Relaxed structures from a DFT study of an adlayer of OH on Si-terminated NiSi2(111)

They can include metastable forms and reference structures, such as a clean host or a free molecule. Learned potentials proposed many of the starting structures, and made any amorphous part.

A slab (H6Ni36O6Si72), relaxed in rev-vdW-DF2 with the first 54 atoms held:
120
Lattice="11.5344 0 0 -5.7672 9.9891 0 0 0 27.5" pbc="T T F"
Si 0 2.22 6
Si 3.845 2.22 6
Si 7.69 2.22 6
Si -1.922 5.55 6
Si 1.922 5.55 6
Si 5.767 5.55 6
Si -3.845 8.879 6
Si 0 8.879 6
Si 3.845 8.879 6
Ni 1.922 1.11 6.785
Ni 5.767 1.11 6.785
Ni 9.612 1.11 6.785
Ni 0 4.44 6.785
Ni 3.845 4.44 6.785
Ni 7.69 4.44 6.785
Ni -1.922 7.769 6.785
Ni 1.922 7.769 6.785
Ni 5.767 7.769 6.785
Si 0 0 7.57
Si 3.845 0 7.57
Si 7.69 0 7.57
Si -1.922 3.33 7.57
Si 1.922 3.33 7.57
Si 5.767 3.33 7.57
Si -3.845 6.659 7.57
Si 0 6.659 7.57
Si 3.845 6.659 7.57
Si 1.922 1.11 9.139
Si 5.767 1.11 9.139
Si 9.612 1.11 9.139
Si 0 4.44 9.139
Si 3.845 4.44 9.139
Si 7.69 4.44 9.139
Si -1.922 7.769 9.139
Si 1.922 7.769 9.139
Si 5.767 7.769 9.139
Ni 0 0 9.924
Ni 3.845 0 9.924
Ni 7.69 0 9.924
Ni -1.922 3.33 9.924
Ni 1.922 3.33 9.924
Ni 5.767 3.33 9.924
Ni -3.845 6.659 9.924
Ni 0 6.659 9.924
Ni 3.845 6.659 9.924
Si 0 2.22 10.709
Si 3.845 2.22 10.709
Si 7.69 2.22 10.709
Si -1.922 5.55 10.709
Si 1.922 5.55 10.709
Si 5.767 5.55 10.709
Si -3.845 8.879 10.709
Si 0 8.879 10.709
Si 3.845 8.879 10.709
Si -1.884 3.314 12.297
Si 1.944 3.307 12.278
Si 5.795 3.32 12.299
Si -3.817 6.644 12.288
Si 0.029 6.637 12.291
Si 3.867 6.645 12.289
Si -5.74 9.973 12.278
Si -1.901 9.971 12.291
Si 1.954 9.974 12.301
Ni 3.859 2.206 13.036
Ni 7.732 2.208 13.041
Ni -1.886 5.536 13.041
Ni 1.947 5.517 13.033
Ni 5.788 5.543 13.038
Ni -3.822 8.866 13.04
Ni 0.026 8.854 13.034
Ni 3.878 8.867 13.038
Ni 0.037 2.192 13.053
Si 5.792 1.097 13.772
Si 7.718 4.434 13.839
Si 1.957 7.743 13.827
Si 1.956 1.086 13.89
Si 9.649 1.091 13.881
Si 0.025 4.416 13.87
Si 3.876 4.428 13.863
Si -1.9 7.754 13.858
Si 5.791 7.757 13.868
Si 0.07 2.169 15.475
Si 3.902 2.188 15.483
Si 7.776 2.219 15.528
Si -1.858 5.531 15.491
Si 1.965 5.504 15.475
Si 5.802 5.54 15.484
Si -3.808 8.844 15.455
Si 3.886 8.846 15.489
Si 0.047 8.853 15.514
Ni 5.851 1.101 15.993
Ni 0.05 4.384 16.138
Ni 3.895 4.406 16.132
Ni 7.734 4.446 16.094
Ni 1.965 7.723 16.07
Ni 5.808 7.748 16.148
Ni -1.88 7.756 16.123
Ni 1.998 1.061 16.187
Ni 9.672 1.078 16.158
Si 5.848 3.299 16.95
Si -3.791 6.642 16.931
Si -5.723 9.963 16.947
Si 3.947 0 16.995
Si -1.881 3.337 17.019
Si 1.978 3.315 16.951
Si 0.076 6.626 17.005
Si 3.846 6.636 17.005
Si 1.929 9.939 16.966
O 4.259 0.182 18.628
O 5.958 3.194 18.619
O 1.632 9.897 18.622
O -1.962 3.463 18.682
O 0.081 6.673 18.67
O 3.78 6.745 18.668
H -0.627 9.829 18.895
H 5.432 2.464 19.002
H 8.678 3.341 19.057
H -0.442 5.976 19.107
H 2.085 9.168 19.09
H 4.384 6.167 19.167

A slab (H6Ni36O6Si72), relaxed in rev-vdW-DF2 with the first 54 atoms held:
120
Lattice="11.5344 0 0 -5.7672 9.9891 0 0 0 27.5" pbc="T T F"
Si 0 2.22 6
Si 3.845 2.22 6
Si 7.69 2.22 6
Si -1.922 5.55 6
Si 1.922 5.55 6
Si 5.767 5.55 6
Si -3.845 8.879 6
Si 0 8.879 6
Si 3.845 8.879 6
Ni 1.922 1.11 6.785
Ni 5.767 1.11 6.785
Ni 9.612 1.11 6.785
Ni 0 4.44 6.785
Ni 3.845 4.44 6.785
Ni 7.69 4.44 6.785
Ni -1.922 7.769 6.785
Ni 1.922 7.769 6.785
Ni 5.767 7.769 6.785
Si 0 0 7.57
Si 3.845 0 7.57
Si 7.69 0 7.57
Si -1.922 3.33 7.57
Si 1.922 3.33 7.57
Si 5.767 3.33 7.57
Si -3.845 6.659 7.57
Si 0 6.659 7.57
Si 3.845 6.659 7.57
Si 1.922 1.11 9.139
Si 5.767 1.11 9.139
Si 9.612 1.11 9.139
Si 0 4.44 9.139
Si 3.845 4.44 9.139
Si 7.69 4.44 9.139
Si -1.922 7.769 9.139
Si 1.922 7.769 9.139
Si 5.767 7.769 9.139
Ni 0 0 9.924
Ni 3.845 0 9.924
Ni 7.69 0 9.924
Ni -1.922 3.33 9.924
Ni 1.922 3.33 9.924
Ni 5.767 3.33 9.924
Ni -3.845 6.659 9.924
Ni 0 6.659 9.924
Ni 3.845 6.659 9.924
Si 0 2.22 10.709
Si 3.845 2.22 10.709
Si 7.69 2.22 10.709
Si -1.922 5.55 10.709
Si 1.922 5.55 10.709
Si 5.767 5.55 10.709
Si -3.845 8.879 10.709
Si 0 8.879 10.709
Si 3.845 8.879 10.709
Si -1.898 3.314 12.297
Si 1.946 3.313 12.301
Si 5.793 3.308 12.294
Si -3.809 6.644 12.294
Si 0.025 6.649 12.281
Si 3.875 6.64 12.293
Si -5.738 9.974 12.3
Si -1.89 9.975 12.283
Si 1.945 9.972 12.28
Ni 0.025 2.203 13.045
Ni 3.875 2.196 13.043
Ni 7.709 2.196 13.033
Ni -1.887 5.54 13.037
Ni 1.945 5.543 13.033
Ni 5.805 5.529 13.034
Ni -3.8 8.864 13.034
Ni 3.864 8.859 13.032
Ni 0.028 8.866 13.056
Si 9.637 1.091 13.842
Si 3.869 4.423 13.814
Si 5.8 7.758 13.809
Si 1.949 1.093 13.861
Si 5.795 1.097 13.883
Si 0.03 4.421 13.857
Si 7.731 4.416 13.852
Si -1.891 7.746 13.88
Si 1.95 7.754 13.871
Si 0.045 2.18 15.532
Si 3.892 2.196 15.499
Si 7.735 2.179 15.478
Si -1.868 5.513 15.488
Si 1.971 5.523 15.48
Si 5.839 5.502 15.523
Si -3.781 8.84 15.483
Si 3.899 8.828 15.476
Si 0.047 8.852 15.454
Ni 5.837 7.734 16.046
Ni 1.971 1.071 16.124
Ni 9.652 1.058 16.1
Ni 0.055 4.406 16.123
Ni 3.895 4.419 16.052
Ni 7.765 4.386 16.106
Ni 5.81 1.08 16.173
Ni -1.865 7.733 16.168
Ni 1.967 7.74 16.154
Si 0.054 6.604 16.932
Si -1.895 9.965 16.931
Si 1.984 9.968 16.927
Si -1.86 3.26 17.014
Si 1.985 3.325 16.992
Si 5.824 3.316 17.007
Si 3.931 6.606 16.974
Si 7.715 6.586 16.999
Si 5.8 9.913 16.977
O 4.023 6.582 18.64
O 5.721 9.782 18.649
O -1.723 3.077 18.671
O 2.007 3.358 18.656
O 5.678 3.366 18.669
O 7.625 6.51 18.669
H 4.254 7.44 19.044
H -0.291 0.619 19.11
H 2.899 3.368 19.053
H -1.375 3.851 19.149
H 6.011 4.188 19.08
H -4.12 7.354 19.11

A slab (H9Ni36O9Si72), relaxed in rev-vdW-DF2 with the first 54 atoms held:
126
Lattice="11.5344 0 0 -5.7672 9.9891 0 0 0 27.5" pbc="T T F"
Si 0 2.22 6
Si 3.845 2.22 6
Si 7.69 2.22 6
Si -1.922 5.55 6
Si 1.922 5.55 6
Si 5.767 5.55 6
Si -3.845 8.879 6
Si 0 8.879 6
Si 3.845 8.879 6
Ni 1.922 1.11 6.785
Ni 5.767 1.11 6.785
Ni 9.612 1.11 6.785
Ni 0 4.44 6.785
Ni 3.845 4.44 6.785
Ni 7.69 4.44 6.785
Ni -1.922 7.769 6.785
Ni 1.922 7.769 6.785
Ni 5.767 7.769 6.785
Si 0 0 7.57
Si 3.845 0 7.57
Si 7.69 0 7.57
Si -1.922 3.33 7.57
Si 1.922 3.33 7.57
Si 5.767 3.33 7.57
Si -3.845 6.659 7.57
Si 0 6.659 7.57
Si 3.845 6.659 7.57
Si 1.922 1.11 9.139
Si 5.767 1.11 9.139
Si 9.612 1.11 9.139
Si 0 4.44 9.139
Si 3.845 4.44 9.139
Si 7.69 4.44 9.139
Si -1.922 7.769 9.139
Si 1.922 7.769 9.139
Si 5.767 7.769 9.139
Ni 0 0 9.924
Ni 3.845 0 9.924
Ni 7.69 0 9.924
Ni -1.922 3.33 9.924
Ni 1.922 3.33 9.924
Ni 5.767 3.33 9.924
Ni -3.845 6.659 9.924
Ni 0 6.659 9.924
Ni 3.845 6.659 9.924
Si 0 2.22 10.709
Si 3.845 2.22 10.709
Si 7.69 2.22 10.709
Si -1.922 5.55 10.709
Si 1.922 5.55 10.709
Si 5.767 5.55 10.709
Si -3.845 8.879 10.709
Si 0 8.879 10.709
Si 3.845 8.879 10.709
Si -1.893 3.318 12.305
Si 1.947 3.313 12.305
Si 5.791 3.312 12.305
Si -3.821 6.641 12.305
Si 0.029 6.648 12.305
Si 3.87 6.643 12.305
Si -5.742 9.973 12.305
Si -1.898 9.971 12.305
Si 1.952 9.978 12.305
Ni 0.027 2.202 13.026
Ni 3.869 2.199 13.024
Ni 7.722 2.209 13.025
Ni -1.891 5.539 13.025
Ni 1.95 5.532 13.026
Ni 5.792 5.529 13.025
Ni -3.82 8.858 13.025
Ni 0.032 8.868 13.025
Ni 3.872 8.862 13.026
Si 1.945 1.092 13.835
Si 5.795 1.1 13.83
Si 9.636 1.093 13.837
Si 0.024 4.423 13.837
Si 3.867 4.422 13.835
Si 7.717 4.43 13.831
Si -1.895 7.76 13.83
Si 1.947 7.753 13.837
Si 5.79 7.752 13.835
Si 0.024 2.19 15.525
Si 3.871 2.196 15.521
Si 7.729 2.218 15.521
Si -1.883 5.548 15.521
Si 1.947 5.52 15.525
Si 5.793 5.526 15.521
Si 3.869 8.85 15.525
Si -3.819 8.856 15.521
Si 0.04 8.877 15.521
Ni 1.951 1.08 16.082
Ni 5.812 1.112 16.075
Ni 9.638 1.079 16.084
Ni 0.026 4.408 16.084
Ni 3.873 4.41 16.082
Ni 7.734 4.442 16.076
Ni 1.948 7.738 16.084
Ni 5.796 7.739 16.082
Ni -1.878 7.771 16.075
Si 3.875 0.011 16.994
Si 1.929 3.305 16.998
Si 5.797 3.34 16.994
Si 9.617 3.312 16.997
Si 0.005 6.642 16.997
Si 3.851 6.635 16.998
Si -3.815 6.67 16.994
Si 1.927 9.972 16.997
Si 5.774 9.965 16.998
O 11.469 0.006 18.668
O 3.864 0.112 18.664
O 1.856 3.335 18.668
O 9.49 3.303 18.666
O 5.786 3.44 18.664
O -0.122 6.632 18.666
O 3.779 6.665 18.668
O -3.826 6.771 18.664
O 1.8 9.962 18.666
H -1.417 2.709 19.12
H 2.498 2.751 19.115
H 6.652 3.274 19.083
H 0.505 6.038 19.12
H 4.42 6.082 19.116
H -2.96 6.604 19.083
H -5.192 9.411 19.115
H 2.427 9.368 19.121
H -1.037 9.935 19.083

A slab (H9Ni36O9Si72), relaxed in rev-vdW-DF2 with the first 54 atoms held:
126
Lattice="11.5344 0 0 -5.7672 9.9891 0 0 0 27.5" pbc="T T F"
Si 0 2.22 6
Si 3.845 2.22 6
Si 7.69 2.22 6
Si -1.922 5.55 6
Si 1.922 5.55 6
Si 5.767 5.55 6
Si -3.845 8.879 6
Si 0 8.879 6
Si 3.845 8.879 6
Ni 1.922 1.11 6.785
Ni 5.767 1.11 6.785
Ni 9.612 1.11 6.785
Ni 0 4.44 6.785
Ni 3.845 4.44 6.785
Ni 7.69 4.44 6.785
Ni -1.922 7.769 6.785
Ni 1.922 7.769 6.785
Ni 5.767 7.769 6.785
Si 0 0 7.57
Si 3.845 0 7.57
Si 7.69 0 7.57
Si -1.922 3.33 7.57
Si 1.922 3.33 7.57
Si 5.767 3.33 7.57
Si -3.845 6.659 7.57
Si 0 6.659 7.57
Si 3.845 6.659 7.57
Si 1.922 1.11 9.139
Si 5.767 1.11 9.139
Si 9.612 1.11 9.139
Si 0 4.44 9.139
Si 3.845 4.44 9.139
Si 7.69 4.44 9.139
Si -1.922 7.769 9.139
Si 1.922 7.769 9.139
Si 5.767 7.769 9.139
Ni 0 0 9.924
Ni 3.845 0 9.924
Ni 7.69 0 9.924
Ni -1.922 3.33 9.924
Ni 1.922 3.33 9.924
Ni 5.767 3.33 9.924
Ni -3.845 6.659 9.924
Ni 0 6.659 9.924
Ni 3.845 6.659 9.924
Si 0 2.22 10.709
Si 3.845 2.22 10.709
Si 7.69 2.22 10.709
Si -1.922 5.55 10.709
Si 1.922 5.55 10.709
Si 5.767 5.55 10.709
Si -3.845 8.879 10.709
Si 0 8.879 10.709
Si 3.845 8.879 10.709
Si -1.897 3.312 12.304
Si 1.948 3.317 12.305
Si 5.795 3.312 12.306
Si -3.82 6.642 12.304
Si 0.026 6.647 12.305
Si 3.872 6.642 12.306
Si -5.742 9.971 12.304
Si -1.896 9.977 12.305
Si 1.95 9.972 12.306
Ni 0.027 2.203 13.023
Ni 3.872 2.208 13.025
Ni 7.718 2.2 13.028
Ni -1.895 5.532 13.023
Ni 1.949 5.537 13.025
Ni 5.795 5.53 13.028
Ni -3.817 8.862 13.023
Ni 0.027 8.867 13.025
Ni 3.873 8.859 13.028
Si 1.949 1.095 13.827
Si 5.79 1.098 13.84
Si 9.639 1.09 13.832
Si 0.027 4.425 13.827
Si 3.868 4.428 13.841
Si 7.717 4.42 13.832
Si 5.795 7.75 13.832
Si -1.896 7.755 13.827
Si 1.946 7.757 13.841
Si 0.039 2.199 15.516
Si 3.88 2.207 15.524
Si 7.741 2.172 15.528
Si -1.883 5.529 15.516
Si 1.957 5.536 15.525
Si 5.818 5.502 15.529
Si 3.896 8.831 15.528
Si -3.806 8.858 15.516
Si 0.035 8.866 15.525
Ni 1.964 1.089 16.071
Ni 5.801 1.093 16.089
Ni 9.668 1.063 16.077
Ni 0.041 4.418 16.072
Ni 3.879 4.423 16.089
Ni 7.746 4.393 16.078
Ni -1.881 7.748 16.071
Ni 5.824 7.723 16.078
Ni 1.956 7.753 16.09
Si -1.882 3.306 16.99
Si 1.938 3.319 16.991
Si 5.815 3.29 17.002
Si -3.803 6.637 16.99
Si 0.015 6.649 16.991
Si 3.892 6.619 17.002
Si 1.969 9.949 17.002
Si -5.726 9.966 16.99
Si -1.907 9.978 16.991
O 3.74 0.017 18.662
O 1.818 3.349 18.662
O 5.809 3.275 18.673
O 9.634 3.281 18.663
O 3.886 6.604 18.673
O 7.714 6.614 18.663
O -0.107 6.678 18.662
O 1.963 9.936 18.673
O 5.791 9.944 18.663
H 7.911 0.811 19.088
H -1.049 3.031 19.07
H 2.579 2.964 19.136
H 5.994 4.138 19.089
H 0.649 6.283 19.137
H -2.966 6.37 19.069
H 4.065 7.469 19.089
H -1.27 9.614 19.136
H -4.891 9.698 19.07

A slab (H9Ni36O9Si72), relaxed in rev-vdW-DF2 with the first 54 atoms held:
126
Lattice="11.5344 0 0 -5.7672 9.9891 0 0 0 27.5" pbc="T T F"
Si 0 2.22 6
Si 3.845 2.22 6
Si 7.69 2.22 6
Si -1.922 5.55 6
Si 1.922 5.55 6
Si 5.767 5.55 6
Si -3.845 8.879 6
Si 0 8.879 6
Si 3.845 8.879 6
Ni 1.922 1.11 6.785
Ni 5.767 1.11 6.785
Ni 9.612 1.11 6.785
Ni 0 4.44 6.785
Ni 3.845 4.44 6.785
Ni 7.69 4.44 6.785
Ni -1.922 7.769 6.785
Ni 1.922 7.769 6.785
Ni 5.767 7.769 6.785
Si 0 0 7.57
Si 3.845 0 7.57
Si 7.69 0 7.57
Si -1.922 3.33 7.57
Si 1.922 3.33 7.57
Si 5.767 3.33 7.57
Si -3.845 6.659 7.57
Si 0 6.659 7.57
Si 3.845 6.659 7.57
Si 1.922 1.11 9.139
Si 5.767 1.11 9.139
Si 9.612 1.11 9.139
Si 0 4.44 9.139
Si 3.845 4.44 9.139
Si 7.69 4.44 9.139
Si -1.922 7.769 9.139
Si 1.922 7.769 9.139
Si 5.767 7.769 9.139
Ni 0 0 9.924
Ni 3.845 0 9.924
Ni 7.69 0 9.924
Ni -1.922 3.33 9.924
Ni 1.922 3.33 9.924
Ni 5.767 3.33 9.924
Ni -3.845 6.659 9.924
Ni 0 6.659 9.924
Ni 3.845 6.659 9.924
Si 0 2.22 10.709
Si 3.845 2.22 10.709
Si 7.69 2.22 10.709
Si -1.922 5.55 10.709
Si 1.922 5.55 10.709
Si 5.767 5.55 10.709
Si -3.845 8.879 10.709
Si 0 8.879 10.709
Si 3.845 8.879 10.709
Si -1.896 3.313 12.303
Si 1.949 3.321 12.305
Si 5.789 3.312 12.305
Si -3.819 6.639 12.305
Si 0.032 6.646 12.305
Si 3.877 6.642 12.305
Si -5.742 9.974 12.303
Si -1.901 9.978 12.304
Si 1.948 9.974 12.303
Ni 0.028 2.203 13.026
Ni 3.862 2.209 13.027
Ni 7.717 2.204 13.026
Ni -1.891 5.532 13.022
Ni 1.959 5.54 13.031
Ni 5.796 5.524 13.031
Ni -3.82 8.86 13.023
Ni 0.024 8.867 13.024
Ni 3.871 8.864 13.025
Si 1.946 1.091 13.842
Si 5.787 1.102 13.812
Si 9.638 1.094 13.837
Si 0.034 4.426 13.81
Si 7.722 4.423 13.842
Si 5.789 7.747 13.813
Si -1.897 7.754 13.827
Si 1.947 7.76 13.843
Si 3.872 4.424 13.875
Si 0.046 2.198 15.516
Si 3.861 2.197 15.53
Si 7.736 2.184 15.516
Si -1.846 5.523 15.516
Si 1.996 5.549 15.535
Si 5.829 5.488 15.533
Si -3.807 8.827 15.517
Si 0.035 8.873 15.516
Si 3.902 8.852 15.516
Ni 5.793 1.104 16.049
Ni 0.084 4.421 16.047
Ni 1.951 1.054 16.093
Ni 9.663 1.081 16.085
Ni 3.897 4.409 16.138
Ni 7.776 4.403 16.093
Ni -1.872 7.74 16.073
Ni 5.81 7.708 16.05
Ni 1.962 7.775 16.094
Si -1.852 3.316 16.993
Si 1.938 3.288 17.009
Si 5.847 3.278 17.011
Si -3.797 6.607 16.983
Si 0.07 6.644 16.983
Si 3.899 6.667 17.011
Si -5.714 9.938 16.993
Si -1.893 9.973 16.983
Si 1.947 9.972 16.995
O 3.875 0.037 18.653
O 7.584 0.061 18.662
O 6.012 3.138 18.673
O 1.731 3.216 18.671
O -1.711 3.399 18.659
O 0.116 6.615 18.653
O 7.692 6.579 18.654
O 3.935 6.867 18.674
O 5.824 9.79 18.66
H 7.43 0.965 19.002
H -0.853 3.072 18.997
H 5.093 9.245 19.011
H 2.257 2.525 19.117
H 6.346 3.941 19.117
H -0.543 6.03 19.073
H 3.071 6.756 19.115
H -4.054 7.435 19.074
H -1.056 9.746 19.073

A slab (H9Ni36O9Si72), relaxed in rev-vdW-DF2 with the first 54 atoms held:
126
Lattice="11.5344 0 0 -5.7672 9.9891 0 0 0 27.5" pbc="T T F"
Si 0 2.22 6
Si 3.845 2.22 6
Si 7.69 2.22 6
Si -1.922 5.55 6
Si 1.922 5.55 6
Si 5.767 5.55 6
Si -3.845 8.879 6
Si 0 8.879 6
Si 3.845 8.879 6
Ni 1.922 1.11 6.785
Ni 5.767 1.11 6.785
Ni 9.612 1.11 6.785
Ni 0 4.44 6.785
Ni 3.845 4.44 6.785
Ni 7.69 4.44 6.785
Ni -1.922 7.769 6.785
Ni 1.922 7.769 6.785
Ni 5.767 7.769 6.785
Si 0 0 7.57
Si 3.845 0 7.57
Si 7.69 0 7.57
Si -1.922 3.33 7.57
Si 1.922 3.33 7.57
Si 5.767 3.33 7.57
Si -3.845 6.659 7.57
Si 0 6.659 7.57
Si 3.845 6.659 7.57
Si 1.922 1.11 9.139
Si 5.767 1.11 9.139
Si 9.612 1.11 9.139
Si 0 4.44 9.139
Si 3.845 4.44 9.139
Si 7.69 4.44 9.139
Si -1.922 7.769 9.139
Si 1.922 7.769 9.139
Si 5.767 7.769 9.139
Ni 0 0 9.924
Ni 3.845 0 9.924
Ni 7.69 0 9.924
Ni -1.922 3.33 9.924
Ni 1.922 3.33 9.924
Ni 5.767 3.33 9.924
Ni -3.845 6.659 9.924
Ni 0 6.659 9.924
Ni 3.845 6.659 9.924
Si 0 2.22 10.709
Si 3.845 2.22 10.709
Si 7.69 2.22 10.709
Si -1.922 5.55 10.709
Si 1.922 5.55 10.709
Si 5.767 5.55 10.709
Si -3.845 8.879 10.709
Si 0 8.879 10.709
Si 3.845 8.879 10.709
Si -1.893 3.318 12.305
Si 1.947 3.314 12.305
Si 5.792 3.312 12.305
Si -3.821 6.641 12.305
Si 0.029 6.648 12.305
Si 3.87 6.644 12.305
Si -5.742 9.974 12.305
Si -1.898 9.971 12.305
Si 1.952 9.978 12.305
Ni 0.028 2.203 13.026
Ni 3.869 2.199 13.024
Ni 7.722 2.209 13.025
Ni -1.89 5.539 13.025
Ni 1.95 5.533 13.026
Ni 5.792 5.529 13.024
Ni -3.82 8.859 13.025
Ni 0.032 8.869 13.025
Ni 3.872 8.863 13.026
Si 1.945 1.092 13.834
Si 5.795 1.101 13.83
Si 9.636 1.094 13.837
Si 0.024 4.424 13.837
Si 3.867 4.422 13.834
Si 7.717 4.43 13.831
Si -1.895 7.76 13.831
Si 1.947 7.753 13.837
Si 5.79 7.752 13.835
Si 0.025 2.192 15.525
Si 3.87 2.196 15.52
Si 7.729 2.217 15.521
Si -1.883 5.547 15.522
Si 1.947 5.522 15.525
Si 5.793 5.525 15.521
Si -3.819 8.855 15.521
Si 0.039 8.877 15.522
Si 3.869 8.851 15.525
Ni 1.95 1.079 16.081
Ni 5.811 1.111 16.075
Ni 9.639 1.08 16.085
Ni 0.027 4.41 16.085
Ni 3.872 4.409 16.081
Ni 7.733 4.441 16.076
Ni 1.949 7.74 16.085
Ni 5.795 7.739 16.081
Ni -1.879 7.77 16.076
Si 3.873 0.01 16.994
Si 1.929 3.304 16.997
Si 5.795 3.34 16.994
Si 9.618 3.314 16.998
Si 0.006 6.644 16.998
Si 3.852 6.634 16.997
Si -3.817 6.67 16.994
Si 1.928 9.974 16.998
Si 5.774 9.964 16.997
O 11.47 -0.001 18.668
O 3.857 0.113 18.664
O 1.858 3.327 18.668
O 9.494 3.309 18.667
O 5.779 3.442 18.664
O -0.118 6.639 18.667
O 3.78 6.657 18.668
O -3.833 6.77 18.664
O 1.804 9.97 18.667
H -1.403 2.728 19.123
H 2.49 2.73 19.111
H 6.643 3.27 19.086
H 0.524 6.062 19.123
H 4.416 6.064 19.112
H -2.97 6.598 19.087
H -5.196 9.395 19.112
H 2.442 9.39 19.123
H -1.047 9.932 19.086

A slab (H11Ni36O11Si72), relaxed in rev-vdW-DF2 with the first 54 atoms held:
130
Lattice="11.5344 0 0 -5.7672 9.9891 0 0 0 27.5" pbc="T T F"
Si 0 2.22 6
Si 3.845 2.22 6
Si 7.69 2.22 6
Si -1.922 5.55 6
Si 1.922 5.55 6
Si 5.767 5.55 6
Si -3.845 8.879 6
Si 0 8.879 6
Si 3.845 8.879 6
Ni 1.922 1.11 6.785
Ni 5.767 1.11 6.785
Ni 9.612 1.11 6.785
Ni 0 4.44 6.785
Ni 3.845 4.44 6.785
Ni 7.69 4.44 6.785
Ni -1.922 7.769 6.785
Ni 1.922 7.769 6.785
Ni 5.767 7.769 6.785
Si 0 0 7.57
Si 3.845 0 7.57
Si 7.69 0 7.57
Si -1.922 3.33 7.57
Si 1.922 3.33 7.57
Si 5.767 3.33 7.57
Si -3.845 6.659 7.57
Si 0 6.659 7.57
Si 3.845 6.659 7.57
Si 1.922 1.11 9.139
Si 5.767 1.11 9.139
Si 9.612 1.11 9.139
Si 0 4.44 9.139
Si 3.845 4.44 9.139
Si 7.69 4.44 9.139
Si -1.922 7.769 9.139
Si 1.922 7.769 9.139
Si 5.767 7.769 9.139
Ni 0 0 9.924
Ni 3.845 0 9.924
Ni 7.69 0 9.924
Ni -1.922 3.33 9.924
Ni 1.922 3.33 9.924
Ni 5.767 3.33 9.924
Ni -3.845 6.659 9.924
Ni 0 6.659 9.924
Ni 3.845 6.659 9.924
Si 0 2.22 10.709
Si 3.845 2.22 10.709
Si 7.69 2.22 10.709
Si -1.922 5.55 10.709
Si 1.922 5.55 10.709
Si 5.767 5.55 10.709
Si -3.845 8.879 10.709
Si 0 8.879 10.709
Si 3.845 8.879 10.709
Si -1.899 3.327 12.294
Si 1.948 3.32 12.294
Si 5.786 3.312 12.303
Si -3.816 6.645 12.291
Si 3.883 6.647 12.297
Si 0.02 6.652 12.316
Si -5.74 9.977 12.282
Si -1.888 9.977 12.288
Si 1.963 9.985 12.295
Ni 0.021 2.203 13.024
Ni 7.728 2.215 13.032
Ni 1.961 5.538 13.03
Ni 5.806 5.538 13.03
Ni -3.817 8.869 13.015
Ni 0.037 8.887 13.033
Ni 3.884 8.864 13.021
Ni 3.844 2.189 13.055
Ni -1.916 5.537 13.081
Si 0.034 4.422 13.809
Si -1.897 7.783 13.836
Si 1.959 7.765 13.835
Si 1.928 1.086 13.889
Si 5.813 1.114 13.883
Si 9.637 1.097 13.883
Si 3.888 4.436 13.865
Si 7.703 4.416 13.922
Si 5.808 7.749 13.878
Si 0.068 2.201 15.448
Si 3.916 8.843 15.429
Si -3.779 8.912 15.433
Si 3.904 2.203 15.454
Si 7.789 2.209 15.48
Si 2.027 5.567 15.503
Si 5.857 5.56 15.475
Si 0.114 8.908 15.502
Si -1.847 5.568 15.562
Ni 0.093 4.447 16.04
Ni 3.968 4.421 16.134
Ni -1.831 7.812 16.079
Ni 2.012 7.773 16.09
Ni 5.85 7.812 16.148
Ni 9.724 1.049 16.156
Ni 2.016 1.147 16.163
Ni 5.858 1.165 16.163
Ni 7.809 4.439 16.183
Si 2.012 3.425 16.921
Si 7.772 0.017 17.016
Si -1.734 3.292 16.959
Si 3.945 6.621 17.028
Si 0.069 6.678 16.964
Si -3.749 6.765 16.969
Si -1.771 9.969 16.961
Si 5.371 3.071 17.489
Si 5.371 9.716 17.494
O 1.028 0.599 17.944
O 6.839 3.835 17.967
H 1.706 0.167 18.518
O 3.733 0.058 18.62
O -1.691 3.373 18.631
O 1.978 3.41 18.616
H 6.79 4.608 18.576
O -3.761 6.517 18.635
O -0.029 6.662 18.639
O 7.847 0.039 18.718
O 3.987 6.578 18.687
H 4.083 0.918 18.977
O 4.654 2.677 18.962
H 1.231 2.894 18.979
H -2.87 6.462 19.034
O 4.731 9.283 18.985
H 9.154 2.84 19.07
H 3.757 3.074 19.083
H 0.597 6.053 19.074
H 4.329 7.43 19.057
H 3.796 9.585 19.109
H 1.346 9.565 19.165
